Relaxed surfaces of AgNbLi2Si4O12 (P21)

Miller indices refer to the conventional cell with roughly a = 5.3 Å, b = 9.1 Å, c = 9.6 Å, beta = 91.0°. A slab's termination, or an adsorbate's site, needn't be the most stable one. Unless it was free, the lattice is the bulk crystal's, which may come from another functional.

A (001) slab (4 Ag, 8 Li, 4 Nb, 48 O and 16 Si atoms), relaxed in r2SCAN:
80
Lattice="5.2742 0 0 0 9.0772 0 0 0 32.1947" pbc="T T F"
Ag 4.717 4.55 7.765
O 4.704 0.006 8.012
O 0.744 2.293 8.018
O 3.422 2.31 7.965
O 2.068 4.547 8.043
O 0.726 6.775 7.984
O 3.403 6.781 8.043
Si 4.706 1.503 8.622
Si 2.085 2.994 8.604
Si 4.712 7.586 8.606
Si 2.056 6.087 8.653
O 4.667 1.556 10.216
O 2.138 2.992 10.206
O 4.636 4.435 10.157
O 2.01 6.123 10.241
O 4.767 7.572 10.217
O 1.987 9.005 10.286
Li 3.794 0.111 11.298
Li 1.208 1.547 11.321
Nb 3.841 3.285 11.328
Li 3.82 6.086 11.339
Li 1.219 4.652 11.353
Nb 1.176 7.833 11.369
O 3.038 1.575 12.432
O 3.025 4.442 12.42
O 0.361 6.066 12.449
O 0.274 3.032 12.452
O 2.903 7.518 12.459
O 0.409 8.943 12.582
Si 2.988 1.523 14.021
Si 0.329 6.041 14.037
Si 0.334 3.014 14.056
Si 2.951 7.525 14.06
O 1.67 2.281 14.621
O 2.92 9.069 14.627
O 4.335 2.194 14.681
O 0.257 4.528 14.678
O 1.639 6.784 14.69
O 4.301 6.832 14.652
Ag 0.379 9.061 15.295
Ag 4.426 4.523 16.9
O 3.166 2.246 17.504
O 0.504 2.293 17.543
O 0.47 6.732 17.513
O 4.548 9.066 17.517
O 1.885 4.531 17.568
O 3.135 6.819 17.573
Si 1.854 2.987 18.135
Si 4.47 7.553 18.139
Si 4.476 1.502 18.158
Si 1.817 6.061 18.173
O 4.396 4.404 19.612
O 4.443 1.527 19.746
O 1.902 2.979 19.736
O 4.53 7.571 19.742
O 1.766 6.113 19.762
O 1.78 8.981 19.774
Li 3.585 0.114 20.841
Nb 3.629 3.295 20.826
Li 0.985 1.547 20.856
Li 1.011 4.65 20.897
Li 3.597 6.086 20.873
Nb 0.964 7.824 20.867
O 2.818 4.467 21.908
O 2.795 1.584 21.954
O 0.038 3.033 21.977
O 0.138 6.095 21.979
O 2.667 7.531 21.988
O 0.169 8.973 22.038
Si 2.749 1.548 23.542
Si 0.093 3.048 23.589
Si 0.099 6.041 23.572
Si 2.719 7.533 23.591
O 2.737 0.009 24.152
O 1.401 2.243 24.151
O 4.079 2.236 24.21
O 0.101 4.545 24.183
O 1.383 6.848 24.23
O 4.061 6.832 24.177
Ag 0.088 0.011 24.43

A (010) slab (4 Ag, 8 Li, 4 Nb, 48 O and 16 Si atoms), relaxed in r2SCAN with the first 45 atoms held:
80
Lattice="5.2742 0 0 0.2347 9.5076 0 0 0 32.9746" pbc="T T F"
Si 0.565 2.056 11.929
O 0.6 3.644 11.949
Li 4.049 4.749 11.969
O 2.236 5.842 12.001
Si 2.284 7.43 11.951
O 0.937 8.089 12.623
O 1.876 1.402 12.672
O 4.538 1.44 12.72
O 3.603 8.031 12.709
Si 3.188 2.028 13.415
O 3.143 3.63 13.407
Si 4.938 7.462 13.443
O 4.992 5.858 13.463
Nb 1.417 4.717 13.716
O 0.653 3.503 14.827
O 2.224 5.811 14.881
Ag 0.615 0.8 14.954
O 3.158 1.466 14.96
O 5.015 8.091 14.954
Li 4.032 4.772 15.068
Si 3.224 2.078 16.49
O 3.273 3.665 16.539
Li 1.46 4.758 16.507
O 4.909 5.863 16.488
Si 4.944 7.451 16.467
O 4.572 1.419 17.161
O 1.906 1.477 17.248
O 3.633 8.105 17.211
O 0.971 8.068 17.258
O 2.365 5.878 17.945
Si 0.571 2.045 17.981
O 0.517 3.649 18.002
Si 2.32 7.479 17.954
Nb 4.091 4.791 18.254
O 3.285 3.697 19.42
O 4.856 6.004 19.365
O 0.494 1.417 19.492
O 2.351 8.042 19.499
Ag 4.894 8.707 19.493
Li 1.477 4.735 19.607
Si 0.565 2.056 21.006
O 0.6 3.644 21.026
Li 4.049 4.749 21.046
Si 2.284 7.43 21.029
O 2.236 5.842 21.078
O 3.371 3.415 7.096
O 4.755 6.019 7.085
O 1.669 1.447 8.066
O 1.171 8.015 8.068
Si 3.021 2.301 8.242
Si 5.101 7.136 8.213
O 4.302 1.294 8.338
O 3.821 8.157 8.319
Nb 4.046 4.72 8.363
Si 0.387 1.966 8.898
O 0.321 3.586 8.866
O 2.516 5.882 8.862
Si 2.456 7.501 8.906
O 3.001 3.287 9.554
O 5.106 6.201 9.563
Li 1.415 4.725 10.242
O 0.522 1.413 10.432
O 2.342 8.051 10.44
Ag 4.721 8.985 10.614
O 1.935 1.397 21.575
O 0.891 8.085 21.569
O 4.561 1.455 21.83
O 3.575 8.023 21.818
Si 3.159 1.942 22.522
O 3.107 3.577 22.544
O 5.048 5.914 22.556
Si 4.956 7.545 22.589
Nb 1.457 4.782 22.836
Li 4.106 4.758 23.83
O 2.437 5.791 23.907
O 2.845 1.393 24.009
O 0.537 3.697 24.002
O 5.192 8.216 24.003
Ag 1.655 9.331 23.962
Li 1.55 2.447 24.822

A (021) slab (6 Ag, 12 Li, 6 Nb, 72 O and 24 Si atoms), relaxed in r2SCAN with the first 46 atoms held:
120
Lattice="5.2742 0 0 0.4694 21.0706 0 0 0 27.2878" pbc="T T F"
Li 4.032 8.265 11.377
Li 1.712 18.766 11.393
Si 2.05 0.74 11.515
Si 4.944 11.285 11.486
O 0.653 7.015 11.706
O 3.52 17.749 11.672
O 0.703 1.624 11.838
O 3.368 1.609 11.941
O 0.971 12.182 11.934
O 3.633 12.195 11.875
O 4.909 9.861 12.189
O 2.47 20.4 12.244
O 3.158 5.234 12.704
Li 1.46 8.872 12.682
O 0.728 15.723 12.72
Li 4.284 19.399 12.686
Si 4.704 1.412 12.847
Si 2.32 11.951 12.815
Ag 0.615 4.631 12.986
O 0.835 18.394 13.144
O 3.273 7.899 13.182
O 2.365 10.502 13.498
O 5.227 21.044 13.557
Ag 4.894 13.722 13.675
Si 3.224 6.445 13.821
Si 0.8 16.952 13.81
O 4.781 2.63 13.941
O 2.351 13.124 13.967
Nb 4.091 9.654 14.245
Nb 1.652 20.122 14.276
O 0.517 8.515 14.509
O 3.378 19.008 14.466
O 4.572 6.14 14.711
O 4.856 11.228 14.724
O 1.906 6.23 14.764
O 2.11 16.682 14.763
O 4.773 16.736 14.79
O 1.989 0.541 14.857
Si 0.571 7.058 15.181
Si 3.423 17.567 15.164
Li 1.477 10.186 15.489
Li 4.266 20.755 15.473
Si 4.709 2.705 15.582
Si 2.284 13.231 15.611
O 3.285 9.169 15.768
O 0.887 19.506 15.802
O 3.678 10.028 7.884
O 1.099 10.131 7.91
O 1.29 20.6 7.865
O 3.982 20.687 7.888
O 2.296 7.664 8.03
O 5.201 18.215 7.997
Ag 4.387 1.677 8.264
Ag 1.941 12.251 8.303
Si 2.384 9.201 8.415
Si 5.275 19.75 8.384
O 0.483 3.192 8.517
Li 3.964 6.79 8.573
O 3.358 13.713 8.554
Li 1.592 17.334 8.589
Si 5.01 9.927 8.795
Si 2.619 20.464 8.783
O 0.446 5.786 9.126
O 3.339 16.319 9.156
O 2.61 18.941 9.343
O 4.999 8.415 9.408
Si 0.49 4.216 9.684
Si 3.373 14.752 9.723
O 2.133 0.543 9.901
O 4.997 11.112 9.875
Nb 1.293 7.258 10.049
Nb 4.202 17.816 10.035
O 5.132 19.647 10.04
O 2.246 9.082 10.079
O 3.082 6.387 10.332
O 0.69 16.921 10.355
O 1.806 4.147 10.692
O 4.487 4.147 10.727
O 2.086 14.668 10.733
O 4.709 14.652 10.682
Si 3.15 4.947 11.106
Si 0.756 15.47 11.117
O 3.384 3.598 15.844
O 0.9 14.068 15.82
O 0.749 3.558 16.035
O 3.572 14.127 16.039
O 4.665 1.261 16.222
O 2.26 11.811 16.334
Li 1.285 0.781 16.668
Li 4.113 11.105 16.674
O 3.354 17.653 16.743
O 0.494 7.196 16.781
Si 2.14 3.59 16.928
Si 4.953 14.118 16.951
O 3.513 20.378 17.128
O 0.613 9.859 17.29
O 2.263 2.094 17.634
O 5.018 12.605 17.628
Si 3.483 18.905 17.748
Si 0.86 19.472 17.826
Si 0.564 8.379 17.86
O 2.232 4.784 17.954
O 5.093 15.291 17.977
Ag 2.102 15.479 18.229
O 0.806 21.009 18.206
Nb 3.864 1.092 18.344
Ag 4.463 4.625 18.427
Nb 1.355 11.724 18.42
O 4.908 18.637 18.443
O 2.095 18.728 18.549
O 3.125 10.499 18.637
Si 3.187 8.952 18.665
O 1.883 8.082 18.802
O 4.525 8.143 18.831
O 2.371 13.117 18.934
O 4.902 2.436 18.981
Li 1.285 1.451 19.311
Li 4.075 12.271 19.385
O 2.943 0.514 19.73
O 0.44 11.239 19.852

A (100) slab (6 Ag, 12 Li, 6 Nb, 72 O and 24 Si atoms), relaxed in r2SCAN with the first 52 atoms held:
120
Lattice="9.0772 0 0 0 9.5105 0 0 0 29.7646" pbc="T T F"
Si 2.996 1.846 11.745
Si 6.07 1.896 11.71
O 6.12 3.484 11.7
O 9 3.516 11.689
O 4.541 1.283 11.761
O 2.987 3.446 11.829
O 7.526 5.674 12.663
Si 7.534 7.274 12.747
O 0.002 7.837 12.731
O 1.581 5.636 12.791
O 4.462 5.604 12.803
Si 1.532 7.224 12.782
O 2.253 1.188 13.042
O 6.828 1.263 13.013
Li 0.11 4.51 13.522
Li 6.088 4.532 13.54
Nb 3.296 4.49 13.582
O 2.203 7.849 14.145
O 6.839 7.829 14.111
Ag 4.535 0.555 14.287
O 4.407 3.258 14.316
O 9.073 1.168 14.424
Si 1.509 1.809 14.368
Si 7.562 1.798 14.362
O 1.53 3.398 14.372
O 7.583 3.4 14.456
O 3.044 5.589 15.309
O 4.534 7.822 15.341
O 6.068 5.592 15.392
O 8.946 5.732 15.448
Si 3.023 7.192 15.402
Si 6.048 7.181 15.396
Ag 9.074 8.435 15.478
O 6.742 1.141 15.62
O 2.3 1.161 15.654
Li 1.549 4.458 16.224
Li 4.649 4.48 16.242
Nb 7.835 4.5 16.183
O 6.791 7.802 16.723
O 2.29 7.727 16.751
O 4.541 1.153 17.034
Si 2.996 1.716 17.017
Si 6.07 1.766 16.983
O 6.12 3.354 16.973
O 9 3.386 16.962
O 2.987 3.316 17.102
O 7.526 5.544 17.935
Si 7.534 7.144 18.02
O 0.002 7.707 18.003
O 1.581 5.505 18.064
O 4.462 5.474 18.075
Si 1.532 7.094 18.055
O 4.467 4.474 7.106
Li 6.323 3.944 7.394
O 7.669 5.333 7.361
O 1.856 5.677 7.42
Li 0.251 4.339 7.613
O 6.597 1.67 7.721
O 9.047 7.6 7.702
O 2.422 0.884 7.806
Ag 4.52 1.161 7.766
Si 1.43 7.075 7.921
Si 7.91 6.537 8.333
Nb 3.364 4.307 8.461
O 1.613 3.282 8.614
O 6.771 7.601 8.808
Si 1.581 1.649 8.885
O 2.313 7.922 8.907
O 9.041 1.242 8.985
Si 7.487 1.818 9.007
O 7.617 3.435 9.298
O 4.332 3.277 9.524
O 8.647 5.919 9.751
O 3.081 5.694 10.006
Si 3.105 7.301 10.198
Si 6.036 7.287 10.218
O 4.565 7.945 10.205
O 6.863 1.238 10.44
O 6.024 5.693 10.358
O 2.11 1.357 10.466
Nb 7.724 4.523 10.854
Li 4.623 4.583 11.015
Li 1.608 4.524 11.099
Ag 9.064 0.326 11.315
O 2.288 7.83 11.492
O 6.837 7.977 11.471
O 2.298 1.013 18.294
O 6.826 1.159 18.273
Ag 4.526 8.664 18.45
Li 0.085 4.407 18.749
Li 6.147 4.466 18.665
Nb 3.185 4.467 18.91
O 6.649 7.633 19.299
O 2.325 7.752 19.325
O 1.485 3.297 19.407
Si 1.498 1.703 19.546
O 0.026 1.045 19.56
Si 7.643 1.689 19.566
O 7.62 3.296 19.758
O 4.108 3.071 20.013
O 8.87 5.713 20.24
O 3.078 5.555 20.467
Si 2.948 7.172 20.758
O 4.503 7.748 20.779
O 6.851 1.068 20.857
Si 6.119 7.341 20.88
O 2.232 1.389 20.957
O 6.151 5.708 21.151
Nb 7.903 4.683 21.304
Si 3.371 2.453 21.431
Si 5.969 1.915 21.844
O 2.059 7.32 22.043
Ag 9.058 7.829 21.999
O 6.96 8.106 21.959
O 4.508 1.389 22.063
Li 4.789 4.651 22.152
O 6.395 3.313 22.345
O 3.131 3.657 22.404
Li 1.785 5.046 22.37
O 9.006 4.515 22.658

A (110) slab (6 Ag, 12 Li, 6 Nb, 72 O and 24 Si atoms), relaxed in r2SCAN with the first 44 atoms held:
120
Lattice="9.5105 0 0 -0.1301 10.4974 0 0 0 28.3912" pbc="T T F"
O 7.857 1.607 11.949
O 7.837 4.214 11.883
O 7.822 9.455 11.857
O 7.829 6.845 11.951
Si 1.846 1.13 12.534
Si 1.798 6.346 12.531
O 3.446 1.18 12.603
Li 4.51 4.518 12.621
O 3.4 6.375 12.622
O 5.636 2.879 12.728
Si 7.224 2.917 12.695
O 5.592 8.154 12.672
Si 7.181 8.174 12.665
Li 4.48 9.809 12.694
O 1.141 7.686 13.207
O 1.188 2.424 13.282
O 1.168 5.07 13.344
O 1.153 10.3 13.324
Si 1.766 8.951 14.048
Si 1.809 3.733 14.056
O 3.398 3.718 14.07
O 3.354 8.904 14.065
O 5.604 0.394 14.185
O 7.849 3.021 14.211
O 5.732 5.695 14.166
Nb 4.5 7.024 14.243
O 7.802 8.198 14.186
Nb 4.49 1.793 14.273
Ag 8.435 5.599 14.255
Ag 0.555 1.076 15.505
O 3.258 1.201 15.466
O 3.386 6.408 15.502
O 5.589 2.879 15.64
O 1.161 3.695 15.565
O 5.544 8.171 15.603
O 1.133 8.951 15.556
Li 4.402 9.856 15.64
Si 7.192 2.944 15.71
Li 4.458 4.631 15.681
Si 7.144 8.207 15.68
O 7.822 1.606 16.416
O 7.707 6.862 16.442
O 7.727 4.255 16.508
O 7.699 9.493 16.51
Ag 8.271 2.201 6.916
O 8.042 0.077 6.978
O 8.1 4.307 7.119
Li 5.337 7.661 7.711
Li 5.174 2.466 7.805
Si 1.88 9.003 7.777
O 3.704 3.832 7.944
O 3.527 9.079 7.91
O 5.942 5.881 8.048
O 5.791 0.866 8.305
Si 7.267 4.854 8.308
Si 7.026 10.461 8.269
O 1.463 5.043 8.734
O 1.312 7.724 8.697
O 6.191 9.034 8.717
O 1.242 10.25 8.677
O 1.461 2.428 8.806
Si 2.389 3.73 8.922
O 6.246 3.691 9.027
Nb 4.763 4.888 9.336
O 3.58 6.48 9.345
Si 1.939 6.428 9.429
Nb 4.531 9.932 9.422
Si 1.893 1.029 9.51
O 8.038 0.291 9.647
O 3.511 1.054 9.562
O 7.999 5.552 9.616
O 3.289 3.916 10.328
O 3.698 8.976 10.696
Ag 0.314 8.874 10.759
O 5.763 0.248 11.014
O 1.294 0.982 11.012
O 5.696 5.536 10.966
O 1.377 6.412 10.958
Si 7.373 0.316 11.126
Si 7.354 5.538 11.109
Li 4.632 1.829 11.242
Li 4.461 7.336 11.291
Li 4.264 1.848 17.14
Si 1.711 3.747 17.125
Li 4.229 7.104 17.137
Si 1.658 8.955 17.116
O 5.546 0.335 17.191
Si 7.153 0.309 17.22
O 3.341 3.79 17.209
O 5.472 5.57 17.238
O 3.289 9.022 17.214
Si 7.078 5.577 17.26
O 1.168 2.353 17.74
O 1.101 7.621 17.801
O 1.032 10.286 17.802
O 1.086 5.015 17.884
O 7.709 0.274 18.745
O 3.265 1.028 18.737
Si 1.608 1.1 18.713
Si 1.533 6.352 18.735
O 7.644 5.507 18.776
O 3.196 6.281 18.769
Nb 4.227 4.582 18.926
Nb 4.172 9.827 18.915
O 5.884 3.472 19.086
O 5.829 8.729 19.069
Si 6.779 4.654 19.898
Si 6.725 9.919 19.874
O 3.309 3.565 20
O 3.25 8.836 20.008
O 0.925 1.198 20.13
O 5.537 0.367 20.194
Li 4.74 2.094 20.213
O 5.463 5.605 20.217
O 0.866 6.462 20.167
Li 4.638 7.326 20.216
Ag 9.059 2.645 20.515
Ag 9.012 7.919 20.513
O 7.668 4.043 21.049
O 7.619 9.32 21.026

A (10-1) slab (10 Ag, 20 Li, 10 Nb, 120 O and 40 Si atoms), relaxed in r2SCAN with the first 70 atoms held:
200
Lattice="9.0772 0 0 0 10.7606 0 0 0 40.5408" pbc="T T F"
Si 6.07 5.266 16.448
Ag 9.074 2.051 16.529
Si 2.996 5.239 16.503
O 4.534 1.449 16.71
Li 0.11 8.432 16.747
O 4.541 4.756 16.794
Nb 3.296 8.444 16.809
Li 6.088 8.46 16.752
Si 3.023 0.93 17.072
Si 6.048 0.918 17.073
O 3.044 10.249 17.776
O 6.068 10.292 17.847
O 8.946 10.441 17.828
O 6.791 2.109 17.925
O 6.828 5.352 17.895
O 2.29 2.058 17.986
O 2.253 5.301 17.956
O 1.53 7.879 18.034
O 4.407 7.73 18.053
O 7.583 7.922 18.105
Si 1.509 6.492 18.808
Si 7.562 6.48 18.808
O 0.002 2.654 19.087
Li 1.549 9.71 19.129
Li 4.649 9.739 19.133
Nb 7.835 9.727 19.072
O 9.073 5.961 19.171
Si 1.532 2.145 19.432
Si 7.534 2.171 19.377
Ag 4.535 5.359 19.352
O 7.526 0.735 20.088
O 4.462 0.742 20.244
O 1.581 0.765 20.219
O 6.742 6.523 20.227
O 2.3 6.557 20.247
O 6.839 3.323 20.294
O 2.203 3.358 20.314
O 6.12 9.115 20.322
O 9 9.138 20.297
O 2.987 9.145 20.453
Si 6.07 7.736 21.108
Ag 9.074 4.521 21.189
Si 2.996 7.709 21.163
Li 0.11 0.142 21.407
Li 6.088 0.17 21.412
O 4.534 3.919 21.37
Nb 3.296 0.153 21.469
O 4.541 7.226 21.454
Si 3.023 3.4 21.732
Si 6.048 3.388 21.733
O 3.044 1.958 22.436
O 6.068 2.001 22.507
O 8.946 2.151 22.488
O 2.29 4.528 22.646
O 6.791 4.579 22.585
O 2.253 7.771 22.616
O 6.828 7.822 22.555
O 4.407 10.2 22.713
O 1.53 10.349 22.694
O 7.583 10.392 22.765
Si 7.562 8.95 23.468
Si 1.509 8.962 23.468
Nb 7.835 1.436 23.732
O 0.002 5.124 23.747
Li 1.549 1.42 23.789
Li 4.649 1.448 23.793
O 9.073 8.431 23.831
Si 7.534 4.641 24.037
Ag 4.535 7.829 24.012
Si 1.532 4.615 24.092
O 4.513 7.201 7.786
Si 5.918 6.719 8.321
O 2.926 5.169 8.496
O 6.235 5.231 8.576
O 6.914 7.92 8.587
O 8.819 4.063 8.692
Si 3.295 6.655 8.804
O 2.225 7.879 8.772
Li 1.559 4.23 9.258
Li 4.479 4.601 9.704
O 9.055 8.716 9.85
Ag 3.832 0.265 10.063
Nb 7.788 4.446 10.074
Si 7.618 8.037 10.091
Si 1.452 8.163 10.177
O 4.058 6.636 10.323
O 7.097 2.366 10.627
O 7.63 6.531 10.661
O 2.247 1.679 10.81
Ag 0.081 1.617 10.873
O 6.723 9.097 10.92
O 1.456 6.798 11.008
O 2.269 9.336 10.975
O 2.978 4.213 11.116
O 5.874 4.427 11.119
O 8.984 4.3 11.382
Si 6.059 2.946 11.73
Si 2.99 2.719 11.757
O 4.583 2.236 11.916
Nb 3.117 5.999 12.028
Li 0.039 6.12 12.127
O 4.544 9.798 12.102
Li 6.159 6.064 12.209
Si 3.02 9.303 12.432
Si 6.066 9.257 12.403
O 3.045 7.812 13.022
O 4.432 5.579 13.145
O 6.706 2.961 13.25
O 6.098 7.859 13.168
O 8.99 7.864 13.219
O 6.819 10.444 13.232
O 2.382 2.844 13.289
O 1.646 5.399 13.319
O 2.316 10.401 13.371
O 7.545 5.493 13.48
Si 1.556 4.001 14.112
Si 7.558 4.037 14.143
O 0.017 3.51 14.409
Li 4.635 7.29 14.4
O 0.003 0.245 14.489
Li 1.533 7.302 14.478
Nb 7.835 7.284 14.466
Ag 4.585 2.572 14.614
Si 7.545 10.498 14.686
Si 1.516 10.461 14.778
O 7.521 9.061 15.414
O 6.806 0.866 15.616
O 2.303 4.098 15.563
O 6.779 4.058 15.584
O 4.456 9.034 15.581
O 1.576 9.071 15.558
O 2.208 0.909 15.661
O 6.093 6.646 15.661
O 8.991 6.663 15.691
O 2.981 6.673 15.783
O 4.452 3.217 24.85
O 7.52 3.207 24.758
O 1.554 3.235 24.879
O 2.268 9.014 24.925
O 6.747 8.972 24.88
O 6.115 0.81 24.983
O 8.994 0.846 24.96
O 2.24 5.822 24.957
O 6.841 5.782 24.978
O 2.983 0.819 25.127
Si 6.055 10.18 25.762
Ag 0.046 7.308 25.927
Si 3.006 10.143 25.855
Li 0.096 2.591 26.141
Nb 3.296 2.596 26.075
Li 6.072 2.578 26.063
O 4.555 6.37 26.132
O 4.541 9.636 26.052
Si 3.019 5.843 26.397
Si 6.094 5.879 26.429
O 3.006 4.387 27.06
O 6.185 4.481 27.222
O 6.855 10.24 27.17
O 4.451 2.016 27.322
O 2.167 6.919 27.291
O 6.921 7.037 27.252
O 2.281 10.197 27.309
O 1.559 2.021 27.373
O 8.97 4.301 27.395
O 7.583 2.068 27.519
Si 1.528 0.624 28.138
Si 7.559 0.577 28.109
Li 1.621 3.816 28.332
O 0.005 0.082 28.439
Li 4.577 3.76 28.414
Nb 7.656 3.881 28.513
O 0.045 7.644 28.624
Si 1.52 6.934 28.811
Si 7.529 7.161 28.784
O 4.445 5.58 29.159
O 1.335 5.453 29.422
O 7.517 5.667 29.425
O 5.994 3.083 29.533
O 6.807 0.545 29.566
O 2.185 0.783 29.621
O 6.785 8.201 29.73
Ag 4.62 8.263 29.667
O 3.091 3.349 29.88
O 2.559 7.514 29.914
O 8.597 3.244 30.217
Si 5.991 1.717 30.363
Si 3.079 1.843 30.45
Nb 3.25 5.434 30.466
Ag 8.37 9.615 30.478
O 4.516 1.164 30.691
Li 9.018 5.28 30.836
Li 6.097 5.651 31.283
Si 7.833 3.225 31.737
O 6.764 2.001 31.769
O 4.28 5.817 31.849
O 2.375 1.96 31.954
O 1.697 4.65 31.965
O 7.465 4.711 32.045
Si 1.379 3.161 32.22
O 9.052 2.679 32.755
